Relaxed surfaces of Ir5Pt2 (R-3m)

Miller indices refer to the conventional cell with roughly a = 2.7 Å, c = 47.2 Å. A slab's termination, or an adsorbate's site, needn't be the most stable one. Unless it was free, the lattice is the bulk crystal's, which may come from another functional.

A (0001) slab (Ir5Pt2), relaxed in RPBE:
7
Lattice="2.7646 0 0 -1.3823 2.3942 0 0 0 27.8089" pbc="T T F"
Pt 0 0 7.159
Ir 0 1.596 9.48
Ir 1.382 0.798 11.659
Ir 0 0 13.904
Ir 0 1.596 16.15
Ir 1.382 0.798 18.329
Pt 0 0 20.65

A (0001) slab with H added as an adsorbate (HIr20Pt8), relaxed in RPBE with the first 20 atoms held:
29
Lattice="5.5292 0 0 -2.7646 4.7884 0 0 0 27.8089" pbc="T T F"
Pt 0 0 5.909
Pt 2.765 0 5.909
Pt -1.382 2.394 5.909
Pt 1.382 2.394 5.909
Ir 0 1.596 8.23
Ir 2.765 1.596 8.23
Ir -1.382 3.99 8.23
Ir 1.382 3.99 8.23
Ir 1.382 0.798 10.409
Ir 4.147 0.798 10.409
Ir 0 3.192 10.409
Ir 2.765 3.192 10.409
Ir 0 0 12.654
Ir 2.765 0 12.654
Ir -1.382 2.394 12.654
Ir 1.382 2.394 12.654
Ir 0 1.596 14.9
Ir 2.765 1.596 14.9
Ir -1.382 3.99 14.9
Ir 1.382 3.99 14.9
Ir 1.378 0.796 17.093
Ir 4.151 0.796 17.093
Ir 0 3.192 17.079
Ir 2.765 3.197 17.093
Pt 2.765 0.001 19.401
Pt 1.383 2.394 19.401
Pt 4.146 2.394 19.401
Pt 0 0 19.526
H 0 0 21.092

A (0001) slab with H added as an adsorbate (HIr20Pt8), relaxed in RPBE with the first 20 atoms held:
29
Lattice="5.5292 0 0 -2.7646 4.7884 0 0 0 27.8089" pbc="T T F"
Pt 0 0 5.909
Pt 2.765 0 5.909
Pt -1.382 2.394 5.909
Pt 1.382 2.394 5.909
Ir 0 1.596 8.23
Ir 2.765 1.596 8.23
Ir -1.382 3.99 8.23
Ir 1.382 3.99 8.23
Ir 1.382 0.798 10.409
Ir 4.147 0.798 10.409
Ir 0 3.192 10.409
Ir 2.765 3.192 10.409
Ir 0 0 12.654
Ir 2.765 0 12.654
Ir -1.382 2.394 12.654
Ir 1.382 2.394 12.654
Ir 0 1.596 14.9
Ir 2.765 1.596 14.9
Ir -1.382 3.99 14.9
Ir 1.382 3.99 14.9
Ir 1.382 0.798 17.076
Ir 4.147 0.798 17.076
Ir 0 3.192 17.076
Ir 2.765 3.192 17.107
Pt 2.765 0 19.385
Pt 1.401 2.405 19.448
Pt 4.129 2.405 19.448
Pt 2.765 4.767 19.448
H 0 1.596 20.404

A (0001) slab with H added as an adsorbate (HIr20Pt8), relaxed in RPBE with the first 20 atoms held:
29
Lattice="5.5292 0 0 -2.7646 4.7884 0 0 0 27.8089" pbc="T T F"
Pt 0 0 5.909
Pt 2.765 0 5.909
Pt -1.382 2.394 5.909
Pt 1.382 2.394 5.909
Ir 0 1.596 8.23
Ir 2.765 1.596 8.23
Ir -1.382 3.99 8.23
Ir 1.382 3.99 8.23
Ir 1.382 0.798 10.409
Ir 4.147 0.798 10.409
Ir 0 3.192 10.409
Ir 2.765 3.192 10.409
Ir 0 0 12.654
Ir 2.765 0 12.654
Ir -1.382 2.394 12.654
Ir 1.382 2.394 12.654
Ir 0 1.596 14.9
Ir 2.765 1.596 14.9
Ir -1.382 3.99 14.9
Ir 1.382 3.99 14.9
Ir 1.382 0.798 17.075
Ir 4.147 0.797 17.084
Ir 0.001 3.193 17.084
Ir 2.763 3.193 17.084
Pt -1.382 2.394 19.376
Pt 1.382 2.414 19.454
Pt 0.017 4.779 19.454
Pt 2.748 4.779 19.454
H 1.382 0.798 20.401
